Relaxed structures: F-43m CdS(110) on R-3c Ba3W2O9(01-12)

3 cells of CdS(110) on 1 of Ba3W2O9(01-12), with [1-1-2] along [01-1-1]; the film is strained by +3.6% and −0.5% in the plane and −1.8% along its normal. The learned potential PET-MAD placed the film on the substrate, for up to three pairs of terminations. DFT then relaxed up to 6 Å on each side of the interface, with the rest of the substrate held and the rest of the film rigid, and the same atoms of each slab alone.

The interface (24 Ba, 33 Cd, 72 O, 33 S and 16 W atoms), relaxed in r2SCAN+rVV10:
178
Lattice="7.4355 0 0 0 10.1004 0 0 0 57.6" pbc="T T F"
O 0.381 1.061 7.028
O 4.097 3.995 7.025
O 5.286 6.638 7.832
O 1.572 8.513 7.831
Ba 5.264 1.65 8.023
Ba 1.543 3.405 8.022
W 0.996 0.012 8.356
W 4.714 5.038 8.358
O 2.638 0.845 8.619
O 6.358 4.207 8.618
O 2.86 5.703 8.813
O 6.577 9.451 8.812
Ba 0.081 6.855 9.587
Ba 3.799 8.298 9.586
O 0.157 1.526 9.681
O 3.875 3.525 9.678
O 4.876 5.76 10.357
O 1.159 9.39 10.358
O 5.101 0.82 10.532
O 1.382 4.233 10.53
W 6.721 0.026 10.786
W 3.002 5.028 10.786
O 2.516 6.691 11.343
O 6.231 8.463 11.34
Ba 2.436 1.629 11.39
Ba 6.155 3.424 11.39
O 7.344 0.786 12.301
O 3.624 4.264 12.3
O 7.287 5.863 12.44
O 3.57 9.287 12.44
O 4.693 1.64 13.329
O 0.975 3.41 13.329
Ba 4.75 6.717 13.289
Ba 1.032 8.433 13.289
W 4.206 0 13.931
W 0.488 5.05 13.931
O 2.079 5.877 14.202
O 5.797 9.274 14.202
O 2.296 0.737 14.288
O 6.014 4.313 14.288
Ba 7.015 1.716 15.08
Ba 3.297 3.334 15.08
O 7.015 6.524 15.08
O 3.297 8.627 15.08
O 4.298 0.737 15.872
O 0.58 4.313 15.872
O 4.515 5.877 15.958
O 0.797 9.274 15.958
W 2.388 0 16.229
W 6.106 5.05 16.229
O 1.901 1.64 16.831
O 5.619 3.41 16.831
Ba 1.844 6.717 16.871
Ba 5.562 8.433 16.871
O 6.742 5.863 17.72
O 3.025 9.287 17.72
O 6.712 0.813 17.867
O 2.994 4.237 17.867
Ba 4.175 1.667 18.715
Ba 0.457 3.383 18.715
O 4.117 6.69 18.755
O 0.4 8.461 18.755
W 7.348 0 19.358
W 3.63 5.05 19.358
O 1.504 0.827 19.629
O 5.222 4.223 19.629
O 1.721 5.787 19.715
O 5.439 9.364 19.715
O 6.439 1.474 20.507
O 2.722 3.576 20.507
Ba 6.439 6.766 20.507
Ba 2.722 8.384 20.507
O 3.723 5.787 21.299
O 0.005 9.364 21.299
O 3.94 0.827 21.385
O 0.222 4.223 21.385
W 5.531 0 21.655
W 1.813 5.05 21.655
Ba 1.269 1.667 22.298
Ba 4.986 3.383 22.298
O 1.326 6.69 22.258
O 5.044 8.461 22.258
O 2.444 4.227 23.138
O 6.166 0.806 23.151
O 6.159 5.891 23.268
O 2.364 9.361 23.312
O 7.258 3.383 24.13
Ba 3.592 6.688 24.157
Ba 7.311 8.43 24.195
O 3.48 1.622 24.327
W 6.759 5.015 24.732
W 3.019 10.032 24.858
O 4.866 4.343 25.034
O 0.919 5.83 25.036
O 4.658 9.287 25.082
O 1.126 0.748 25.39
Ba 5.912 1.728 25.93
O 2.153 8.546 25.864
Ba 2.159 3.259 25.95
O 5.873 6.507 25.956
O 6.841 4.268 26.659
O 3.144 0.589 26.841
O 3.378 5.887 26.818
O 7.179 9.169 26.933
W 4.964 5.012 27.07
W 1.342 10.018 27.294
O 4.342 3.383 27.44
Ba 0.719 6.579 27.599
Ba 4.595 8.459 27.749
O 0.69 1.345 28.156
O 2.044 8.887 28.545
O 5.498 5.718 28.643
S 4.733 1.813 29.982
S 2.201 5.364 30.115
S 6.866 8.548 30.188
Cd 7.068 1.001 30.29
Cd 4.522 4.311 30.316
Cd 1.775 7.827 30.683
Cd 3.573 1.106 32.078
S 1.097 1.858 32.138
Cd 0.966 4.405 32.102
S 5.956 5.159 32.226
Cd 5.781 7.678 32.267
S 3.429 8.659 32.302
Cd 7.213 1.037 34.18
S 4.769 1.815 34.223
S 2.243 5.182 34.202
S 7.183 8.578 34.214
Cd 4.664 4.348 34.261
Cd 2.143 7.717 34.308
Cd 3.458 1.002 36.257
S 1.033 1.824 36.255
Cd 0.979 4.369 36.257
S 5.99 5.191 36.255
Cd 5.936 7.736 36.257
S 3.511 8.558 36.255
Cd 7.176 1.002 38.293
S 4.75 1.824 38.291
Cd 4.697 4.369 38.293
S 2.272 5.191 38.291
Cd 2.219 7.736 38.293
S 7.229 8.558 38.291
Cd 3.458 1.002 40.329
S 1.033 1.824 40.327
Cd 0.979 4.369 40.329
S 5.99 5.191 40.327
Cd 5.936 7.736 40.329
S 3.511 8.558 40.327
Cd 7.176 1.002 42.365
S 4.75 1.824 42.363
Cd 4.697 4.369 42.365
S 2.272 5.191 42.363
Cd 2.219 7.736 42.365
S 7.229 8.558 42.363
Cd 3.458 1.002 44.401
S 1.033 1.824 44.399
Cd 0.979 4.369 44.401
S 5.99 5.191 44.399
Cd 5.936 7.736 44.401
S 3.511 8.558 44.399
Cd 7.13 0.99 46.375
Cd 4.652 4.357 46.375
Cd 2.174 7.724 46.375
S 4.711 1.81 46.463
S 2.232 5.177 46.463
S 7.189 8.544 46.463
S 1.001 1.818 48.418
S 5.958 5.185 48.418
S 3.479 8.552 48.418
Cd 3.418 0.987 48.569
Cd 0.94 4.354 48.569
Cd 5.897 7.721 48.569
Cd 6.776 0.789 49.977
Cd 4.297 4.156 49.977
Cd 1.819 7.522 49.977
S 4.622 1.791 50.614
S 2.144 5.158 50.614
S 7.101 8.525 50.614

The strained slab of F-43m CdS(110) alone (33 Cd and 33 S atoms), relaxed in r2SCAN+rVV10:
66
Lattice="7.4355 0 0 0 10.1004 0 0 0 33.6" pbc="T T F"
S 4.638 1.764 6.519
S 2.158 5.131 6.514
S 7.116 8.496 6.514
Cd 6.789 0.76 7.147
Cd 4.311 4.127 7.147
Cd 1.834 7.494 7.146
Cd 3.426 0.958 8.562
Cd 0.949 4.325 8.56
Cd 5.906 7.691 8.56
S 1.007 1.788 8.712
S 5.965 5.154 8.712
S 3.486 8.521 8.711
S 4.712 1.782 10.667
S 2.234 5.149 10.668
S 7.191 8.514 10.667
Cd 7.132 0.961 10.751
Cd 4.654 4.328 10.751
Cd 2.175 7.695 10.751
Cd 3.455 0.977 12.729
S 1.03 1.799 12.727
Cd 0.977 4.343 12.729
S 5.987 5.165 12.727
Cd 5.934 7.71 12.729
S 3.509 8.532 12.727
Cd 7.173 0.977 14.765
S 4.748 1.799 14.763
Cd 4.694 4.343 14.765
S 2.269 5.165 14.763
Cd 2.216 7.71 14.765
S 7.226 8.532 14.763
Cd 3.455 0.977 16.801
S 1.03 1.799 16.799
Cd 0.977 4.343 16.801
S 5.987 5.165 16.799
Cd 5.934 7.71 16.801
S 3.509 8.532 16.799
Cd 7.173 0.977 18.837
S 4.748 1.799 18.836
Cd 4.694 4.343 18.837
S 2.269 5.165 18.836
Cd 2.216 7.71 18.837
S 7.226 8.532 18.836
Cd 3.455 0.977 20.874
S 1.03 1.799 20.872
Cd 0.977 4.343 20.874
S 5.987 5.165 20.872
Cd 5.934 7.71 20.874
S 3.509 8.532 20.872
Cd 7.128 0.965 22.847
Cd 4.649 4.332 22.847
Cd 2.171 7.699 22.847
S 4.708 1.785 22.936
S 2.23 5.152 22.936
S 7.187 8.518 22.936
S 0.998 1.792 24.891
S 5.955 5.159 24.891
S 3.477 8.526 24.891
Cd 3.416 0.962 25.041
Cd 0.937 4.329 25.041
Cd 5.894 7.696 25.041
Cd 6.773 0.763 26.45
Cd 4.295 4.13 26.45
Cd 1.816 7.497 26.45
S 4.62 1.766 27.086
S 2.141 5.133 27.086
S 7.098 8.499 27.086
